Relaxed structures: Cmcm YSi(010) on F-43m TaRuSb(110)

5 cells of YSi(010) on 3 of TaRuSb(110), with [100] along [1-10]; the film is strained by +1.5% and −4.0% in the plane and +0.4% along its normal. The learned potential PET-MAD placed the film on the substrate, for up to three pairs of terminations. DFT then relaxed up to 6 Å on each side of the interface, with the rest of the substrate held and the rest of the film rigid, and the same atoms of each slab alone.

The interface (33 Ru, 33 Sb, 30 Si, 33 Ta and 30 Y atoms), relaxed in r2SCAN+rVV10:
159
Lattice="4.342 0 0 0 18.4216 0 0 0 51.2" pbc="T T F"
Sb 0.003 2.966 6.747
Sb 0.003 9.106 6.747
Sb 0.003 15.247 6.747
Ru 2.176 4.646 7.059
Ta 0.002 6.138 7.059
Ru 2.176 10.786 7.059
Ta 0.002 12.279 7.059
Ru 2.176 16.927 7.059
Ta 0.002 18.419 7.059
Ta 2.173 3.086 9.03
Ta 2.173 9.227 9.03
Ta 2.173 15.367 9.03
Ru 0 1.496 9.099
Ru 0 7.636 9.099
Ru 0 13.777 9.099
Sb 2.171 0.018 9.154
Sb 2.171 6.159 9.154
Sb 2.171 12.3 9.154
Sb 0 3.068 11.242
Sb 0 9.208 11.242
Sb 0 15.349 11.242
Ru 2.171 4.607 11.276
Ta 0.002 6.13 11.288
Ru 2.171 10.748 11.276
Ta 0.002 12.27 11.288
Ru 2.171 16.888 11.276
Ta 0.002 18.411 11.288
Sb 2.171 0 13.427
Ru 0 1.535 13.427
Ta 2.171 3.07 13.427
Sb 2.171 6.141 13.427
Ru 0 7.676 13.427
Ta 2.171 9.211 13.427
Sb 2.171 12.281 13.427
Ru 0 13.816 13.427
Ta 2.171 15.351 13.427
Ta 0 0 15.598
Sb 0 3.07 15.598
Ru 2.171 4.605 15.598
Ta 0 6.141 15.598
Sb 0 9.211 15.598
Ru 2.171 10.746 15.598
Ta 0 12.281 15.598
Sb 0 15.351 15.598
Ru 2.171 16.887 15.598
Sb 2.171 0 17.769
Ru 0 1.535 17.769
Ta 2.171 3.07 17.769
Sb 2.171 6.141 17.769
Ru 0 7.676 17.769
Ta 2.171 9.211 17.769
Sb 2.171 12.281 17.769
Ru 0 13.816 17.769
Ta 2.171 15.351 17.769
Ta 0 0 19.94
Sb 0 3.07 19.94
Ru 2.171 4.605 19.94
Ta 0 6.141 19.94
Sb 0 9.211 19.94
Ru 2.171 10.746 19.94
Ta 0 12.281 19.94
Sb 0 15.351 19.94
Ru 2.171 16.887 19.94
Sb 2.171 0 22.111
Ru 0 1.535 22.111
Ta 2.171 3.07 22.111
Sb 2.171 6.141 22.111
Ru 0 7.676 22.111
Ta 2.171 9.211 22.111
Sb 2.171 12.281 22.111
Ru 0 13.816 22.111
Ta 2.171 15.351 22.111
Ta 0 0.006 24.267
Sb 0 3.08 24.275
Ru 2.171 4.61 24.278
Ta 0 6.143 24.288
Sb 0 9.205 24.293
Ru 2.171 10.741 24.287
Ta 0 12.279 24.283
Sb 0 15.356 24.266
Ru 2.171 16.885 24.263
Sb 2.17 0.028 26.401
Ru 4.341 1.517 26.426
Ta 2.17 3.056 26.444
Sb 2.17 6.161 26.443
Sb 2.17 12.309 26.433
Ru 4.341 13.819 26.426
Ta 2.17 15.355 26.431
Ru 4.341 7.656 26.469
Ta 2.17 9.19 26.476
Ru 2.17 4.586 28.497
Ru 2.17 10.8 28.547
Ru 2.17 16.908 28.493
Ta 4.341 18.284 28.538
Sb 4.341 9.204 28.648
Sb 4.341 15.294 28.633
Sb 4.341 2.929 28.716
Ta 4.341 6.077 28.702
Ta 4.341 12.309 28.665
Y 2.169 0.841 30.85
Y 2.169 8.091 30.798
Y 2.169 15.423 30.972
Y 2.169 4.42 31.164
Y 2.169 11.616 31.151
Si 4.34 6.251 31.739
Si 4.34 13.459 31.657
Si 4.34 17.397 31.653
Si 4.34 2.585 31.935
Si 4.34 9.861 31.951
Si 4.34 15.446 33.197
Si 4.34 0.686 33.361
Si 4.34 4.437 33.403
Si 4.34 8.028 33.406
Si 4.34 11.764 33.412
Y 2.169 2.552 34.048
Y 2.169 6.246 34.044
Y 2.169 13.614 33.965
Y 2.169 17.287 33.96
Y 2.169 9.886 34.071
Y 4.34 0.694 36.343
Y 4.34 4.379 36.343
Y 4.34 8.063 36.343
Y 4.34 11.747 36.343
Y 4.34 15.432 36.343
Si 2.169 2.534 37.031
Si 2.169 6.219 37.031
Si 2.169 9.903 37.031
Si 2.169 13.587 37.031
Si 2.169 17.271 37.031
Si 2.169 0.692 38.635
Si 2.169 4.377 38.635
Si 2.169 8.061 38.635
Si 2.169 11.745 38.635
Si 2.169 15.43 38.635
Y 4.34 2.535 39.324
Y 4.34 6.219 39.324
Y 4.34 9.904 39.324
Y 4.34 13.588 39.324
Y 4.34 17.272 39.324
Y 2.171 0.694 41.612
Y 2.171 4.379 41.612
Y 2.171 8.063 41.612
Y 2.171 11.747 41.612
Y 2.171 15.431 41.612
Si 4.341 2.536 42.319
Si 4.341 6.221 42.319
Si 4.341 9.905 42.319
Si 4.341 13.589 42.319
Si 4.341 17.274 42.319
Si 4.34 0.695 43.906
Si 4.34 4.379 43.906
Si 4.34 8.063 43.906
Si 4.34 11.748 43.906
Si 4.34 15.432 43.906
Y 2.17 2.538 44.525
Y 2.17 6.223 44.525
Y 2.17 9.907 44.525
Y 2.17 13.591 44.525
Y 2.17 17.276 44.525

The strained slab of Cmcm YSi(010) alone (30 Si and 30 Y atoms), relaxed in r2SCAN+rVV10:
60
Lattice="4.342 0 0 0 18.4216 0 0 0 26.88" pbc="T T F"
Y 2.166 0.704 6.751
Y 2.166 4.388 6.751
Y 2.166 8.072 6.751
Y 2.166 11.757 6.751
Y 2.166 15.441 6.751
Si 4.337 2.546 7.341
Si 4.337 6.23 7.341
Si 4.337 9.914 7.341
Si 4.337 13.599 7.341
Si 4.337 17.283 7.341
Si 4.337 0.704 8.956
Si 4.337 4.388 8.956
Si 4.337 8.072 8.956
Si 4.337 11.756 8.956
Si 4.337 15.441 8.956
Y 2.166 2.546 9.634
Y 2.166 6.23 9.634
Y 2.166 9.914 9.634
Y 2.166 13.598 9.634
Y 2.166 17.283 9.634
Y 4.336 0.703 11.95
Y 4.336 4.387 11.95
Y 4.336 8.071 11.95
Y 4.336 11.756 11.95
Y 4.336 15.44 11.95
Si 2.165 2.542 12.637
Si 2.165 6.227 12.637
Si 2.165 9.911 12.637
Si 2.165 13.595 12.637
Si 2.165 17.28 12.637
Si 2.165 0.701 14.241
Si 2.165 4.385 14.241
Si 2.165 8.069 14.241
Si 2.165 11.754 14.241
Si 2.165 15.438 14.241
Y 4.336 2.543 14.931
Y 4.336 6.228 14.931
Y 4.336 9.912 14.931
Y 4.336 13.596 14.931
Y 4.336 17.281 14.931
Y 2.167 0.703 17.219
Y 2.167 4.387 17.219
Y 2.167 8.071 17.219
Y 2.167 11.756 17.219
Y 2.167 15.44 17.219
Si 4.337 2.545 17.925
Si 4.337 6.229 17.925
Si 4.337 9.913 17.925
Si 4.337 13.598 17.925
Si 4.337 17.282 17.925
Si 4.336 0.703 19.513
Si 4.336 4.387 19.513
Si 4.336 8.072 19.513
Si 4.336 11.756 19.513
Si 4.336 15.44 19.513
Y 2.166 2.547 20.132
Y 2.166 6.231 20.132
Y 2.166 9.915 20.132
Y 2.166 13.6 20.132
Y 2.166 17.284 20.132
